Relaxed structures: Pnma LaCrO3(100) on F-43m AlAs(110)

1 cell of LaCrO3(100) on 2 of AlAs(110), with [001] along [001]; the film is strained by +3.5% and +2.8% in the plane and −2.2% along its normal. The learned potential PET-MAD placed the film on the substrate, for up to three pairs of terminations. DFT then relaxed up to 6 Å on each side of the interface, with the rest of the substrate held and the rest of the film rigid, and the same atoms of each slab alone.

The interface (18 Al, 18 As, 14 Cr, 14 La and 42 O atoms), relaxed in r2SCAN+rVV10:
106
Lattice="0 5.6672 0 -8.0146 0 0 0 0 50.4" pbc="T T F"
As -6.015 4.08 7.211
As -2.008 4.08 7.211
Al -4.011 5.238 7.89
Al -0.003 5.238 7.89
Al -6.01 2.849 9.333
Al -2.003 2.849 9.333
As -4.008 1.425 9.446
As -0.001 1.425 9.446
As -6.01 4.222 11.409
As -2.003 4.222 11.409
Al -8.013 5.653 11.449
Al -4.006 5.653 11.449
As -4.007 1.417 13.432
As 0 1.417 13.432
Al -6.011 2.834 13.432
Al -2.004 2.834 13.432
Al -4.007 0 15.436
Al 0 0 15.436
As -6.011 4.25 15.436
As -2.004 4.25 15.436
As -4.007 1.417 17.439
As 0 1.417 17.439
Al -6.011 2.834 17.439
Al -2.004 2.834 17.439
As -2.003 4.293 19.424
Al -8.005 0.031 19.456
Al -4.017 0.031 19.456
As -6.011 4.271 19.453
As -8.007 1.506 21.433
As -4.013 1.506 21.432
Al -2.003 2.922 21.448
Al -6.01 2.95 21.526
Al -3.937 0.104 23.409
Al -0.066 0.103 23.409
As -2.002 4.212 23.512
As -6.01 4.322 23.595
O -3.872 1.064 24.942
O -0.126 1.061 24.944
La -6.004 2.181 25.967
La -1.998 2.352 26.106
Cr -3.976 5.214 26.204
Cr -0.018 5.214 26.205
O -1.999 4.889 26.427
O -6.003 5.522 26.402
O -7.798 3.47 27.058
O -4.212 3.468 27.06
O -3.791 0.757 27.653
O -0.204 0.756 27.654
Cr -8.012 2.392 28.726
Cr -3.997 2.392 28.727
O -1.995 2.711 28.709
La -6.004 5.269 28.743
O -6.006 2.082 28.793
La -1.999 5.228 28.856
O -7.767 4.002 29.879
O -4.245 4.002 29.877
O -3.753 1.183 30.276
O -0.233 1.183 30.279
La -6.01 2.439 31.332
O -2.011 4.851 31.378
Cr -8.008 5.247 31.419
Cr -3.999 5.245 31.419
La -1.992 2.387 31.506
O -5.991 5.638 31.457
O -7.712 3.684 32.613
O -4.302 3.672 32.614
O -0.298 0.838 32.898
O -3.705 0.852 32.898
La -5.998 5.218 34.009
O -6.019 2.017 34.131
Cr -8.007 2.412 34.094
Cr -4.001 2.412 34.095
O -1.984 2.804 34.054
La -2.003 5.275 34.182
O -7.701 3.985 35.292
O -4.297 3.97 35.291
O -0.289 1.139 35.575
O -3.695 1.151 35.572
La -6.01 2.439 36.684
O -2.011 4.851 36.73
Cr -8.008 5.247 36.771
Cr -3.999 5.245 36.77
O -5.991 5.638 36.809
La -1.992 2.387 36.858
O -7.712 3.684 37.965
O -4.302 3.672 37.966
O -3.702 0.867 38.289
O -0.286 0.869 38.285
La -6.001 5.259 39.316
O -6.009 2.023 39.495
Cr -7.994 2.422 39.496
Cr -4.016 2.419 39.493
O -1.995 2.786 39.513
La -1.998 5.342 39.612
O -7.686 4.043 40.523
O -4.317 4.041 40.524
O -3.746 1.186 41.137
O -0.248 1.183 41.143
O -2.002 4.989 41.99
La -6.005 2.515 42.111
Cr -7.897 5.124 42.075
Cr -4.104 5.122 42.076
O -6.001 0.041 42.175
La -1.999 2.673 42.289
O -7.902 3.559 43.125
O -4.11 3.554 43.126

The strained slab of Pnma LaCrO3(100) alone (14 Cr, 14 La and 42 O atoms), relaxed in r2SCAN+rVV10:
70
Lattice="0 5.6672 0 -8.0146 0 0 0 0 32" pbc="T T F"
O -3.893 1.505 7.062
O -0.103 1.513 7.065
La -6.005 2.369 7.903
La -1.998 2.503 8.046
O -1.995 5.09 7.988
Cr -3.942 5.547 8.039
Cr -0.051 5.552 8.04
O -6.008 5.665 8.088
O -7.774 3.762 9.044
O -4.234 3.761 9.039
O -3.752 0.863 9.61
O -0.245 0.864 9.613
La -6.006 5.299 10.53
O -6.004 2.171 10.614
Cr -8.007 2.538 10.626
Cr -4.001 2.535 10.628
O -1.997 2.877 10.608
La -2 5.321 10.76
O -7.734 4.11 11.799
O -4.279 4.108 11.796
O -3.733 1.311 12.167
O -0.25 1.314 12.171
La -6.009 2.563 13.224
O -5.991 0.094 13.349
O -2.011 4.975 13.27
Cr -8.008 5.371 13.311
Cr -3.999 5.369 13.311
La -1.991 2.511 13.398
O -7.712 3.808 14.505
O -4.302 3.796 14.506
O -3.705 0.976 14.79
O -0.298 0.962 14.79
O -1.984 2.928 15.946
La -5.998 5.342 15.9
O -6.019 2.141 16.023
Cr -8.007 2.536 15.986
Cr -4.001 2.536 15.986
La -2.002 5.399 16.073
O -7.701 4.109 17.184
O -4.297 4.094 17.183
O -3.695 1.274 17.464
O -0.288 1.262 17.467
La -6.009 2.563 18.576
O -2.011 4.975 18.622
O -5.991 0.094 18.701
La -1.991 2.511 18.75
Cr -8.008 5.371 18.663
Cr -3.999 5.369 18.662
O -7.712 3.808 19.857
O -4.302 3.796 19.858
O -3.702 0.991 20.181
O -0.286 0.993 20.177
La -6 5.383 21.208
O -6.009 2.147 21.386
Cr -7.994 2.545 21.388
Cr -4.016 2.543 21.385
O -1.995 2.909 21.405
La -1.998 5.466 21.504
O -7.686 4.166 22.415
O -4.316 4.165 22.416
O -3.746 1.31 23.028
O -0.248 1.307 23.035
O -2.002 5.113 23.882
La -6.005 2.638 24.003
Cr -7.897 5.248 23.967
Cr -4.104 5.246 23.968
O -6.001 0.165 24.066
La -1.999 2.797 24.181
O -7.902 3.683 25.017
O -4.11 3.678 25.018

The interface (18 Al, 18 As, 14 Cr, 14 La and 42 O atoms), relaxed in r2SCAN+rVV10:
106
Lattice="0 5.6672 0 -8.0146 0 0 0 0 50.4" pbc="T T F"
As -6.015 4.08 7.13
As -2.008 4.08 7.13
Al -4.011 5.238 7.809
Al -0.003 5.238 7.809
Al -6.01 2.849 9.252
Al -2.003 2.849 9.252
As -4.008 1.425 9.365
As -0.001 1.425 9.365
As -6.01 4.222 11.328
As -2.003 4.222 11.328
Al -8.013 5.653 11.368
Al -4.006 5.653 11.368
As -4.007 1.417 13.351
As 0 1.417 13.351
Al -6.011 2.834 13.351
Al -2.004 2.834 13.351
Al -4.007 0 15.354
Al 0 0 15.354
As -6.011 4.25 15.354
As -2.004 4.25 15.354
As -4.007 1.417 17.358
As 0 1.417 17.358
Al -6.011 2.834 17.358
Al -2.004 2.834 17.358
As -6.01 4.248 19.357
As -2.005 4.243 19.363
Al -4.005 5.664 19.362
Al -0.003 5.662 19.362
Al -6.012 2.817 21.341
As -4.001 1.421 21.364
As -0.006 1.419 21.363
Al -2.003 2.837 21.368
Al -7.974 5.623 23.319
Al -4.048 5.625 23.32
As -6.01 4.124 23.369
As -2.004 4.164 23.407
O -7.905 0.68 24.958
O -4.117 0.682 24.96
Cr -7.983 2.291 26.074
Cr -4.04 2.292 26.075
La -2.003 5.372 26.103
La -6.011 5.211 26.163
O -2.003 2.083 26.256
O -6.013 2.586 26.291
O -3.82 3.995 27.101
O -0.188 3.995 27.105
O -7.834 1.139 27.592
O -4.191 1.141 27.593
La -2.003 2.38 28.637
O -6.01 4.861 28.7
Cr -8.009 5.181 28.714
Cr -4.013 5.18 28.712
La -6.014 2.36 28.779
O -2.005 5.498 28.75
O -3.753 3.597 29.865
O -0.259 3.599 29.866
O -4.262 0.748 30.224
O -7.751 0.751 30.221
O -6.026 2.734 31.339
La -2.009 5.146 31.294
O -1.991 1.948 31.419
Cr -8.014 2.34 31.38
Cr -4.008 2.338 31.38
La -6.006 5.198 31.467
O -3.712 3.901 32.574
O -0.302 3.913 32.576
O -7.72 1.066 32.859
O -4.313 1.08 32.859
La -1.998 2.367 33.97
O -5.998 4.781 34.016
La -6.017 2.31 34.143
Cr -4.006 5.173 34.055
Cr -0.001 5.173 34.056
O -2.019 5.568 34.092
O -3.7 3.6 35.253
O -0.297 3.615 35.252
O -7.709 0.767 35.533
O -4.303 0.779 35.536
La -2.009 5.146 36.645
Cr -8.014 2.34 36.732
Cr -4.008 2.338 36.732
O -6.026 2.734 36.691
O -1.991 1.948 36.77
La -6.006 5.198 36.819
O -3.712 3.901 37.926
O -0.302 3.913 37.927
O -4.328 1.008 38.114
O -7.632 1.071 38.289
La -2.122 2.405 39.392
Cr -8.013 5.13 39.368
Cr -3.963 5.227 39.418
O -6.038 4.824 39.519
O -1.878 5.656 39.459
La -5.995 2.296 39.584
O -0.251 3.554 40.524
O -4.201 1.06 40.592
O -3.589 3.931 40.731
O -7.714 0.866 41.407
Cr -0.196 2.506 42.144
La -1.936 5.132 42.072
O -2.09 2.083 42.166
O -5.599 2.69 42.246
La -5.928 4.966 42.21
Cr -3.963 1.849 42.279
O -0.056 4.023 43.144
O -3.982 0.198 43.172

The strained slab of Pnma LaCrO3(100) alone (14 Cr, 14 La and 42 O atoms), relaxed in r2SCAN+rVV10:
70
Lattice="0 5.6672 0 -8.0146 0 0 0 0 32" pbc="T T F"
O -7.909 0.229 7.021
O -4.119 0.221 7.023
O -6.011 2.311 7.947
La -2.006 5.032 7.862
O -2.01 1.736 8.047
Cr -4.067 1.849 7.999
Cr -7.958 1.854 7.998
La -6.014 4.898 8.004
O -3.776 3.639 9.003
O -0.235 3.64 8.998
O -7.767 0.87 9.569
O -4.261 0.87 9.571
La -2.007 2.101 10.489
O -6.013 4.523 10.567
Cr -4.008 4.863 10.584
Cr -0.002 4.866 10.587
O -2.005 5.23 10.572
La -6.015 2.08 10.718
O -3.735 3.291 11.757
O -0.281 3.292 11.755
O -7.75 0.422 12.126
O -4.266 0.419 12.129
O -6.027 2.426 13.228
La -2.011 4.838 13.183
O -1.992 1.64 13.307
Cr -4.009 2.03 13.269
Cr -0.001 2.032 13.269
La -6.007 4.89 13.356
O -3.713 3.593 14.463
O -0.304 3.605 14.465
O -7.721 0.758 14.748
O -4.314 0.772 14.748
La -1.999 2.059 15.859
O -6 4.473 15.905
Cr -4.008 4.865 15.944
Cr -0.002 4.865 15.945
La -6.019 2.003 16.032
O -2.02 5.26 15.981
O -3.702 3.292 17.142
O -0.298 3.307 17.141
O -7.711 0.46 17.422
O -4.305 0.472 17.425
La -2.011 4.838 18.534
Cr -4.009 2.03 18.621
Cr -0.001 2.032 18.621
O -6.027 2.426 18.58
O -1.992 1.64 18.659
La -6.007 4.89 18.708
O -3.713 3.593 19.815
O -0.304 3.605 19.816
O -4.329 0.7 20.003
O -7.634 0.763 20.178
La -2.123 2.098 21.281
Cr 0 4.822 21.257
Cr -3.964 4.919 21.307
O -1.879 5.348 21.347
O -6.04 4.516 21.408
La -5.997 1.989 21.473
O -0.253 3.247 22.413
O -4.202 0.752 22.48
O -3.59 3.623 22.62
O -7.715 0.558 23.296
Cr -0.197 2.198 24.033
La -1.937 4.824 23.961
O -2.092 1.775 24.055
O -5.601 2.382 24.135
La -5.93 4.658 24.099
Cr -3.964 1.541 24.168
O -0.057 3.715 25.033
O -3.984 5.557 25.061
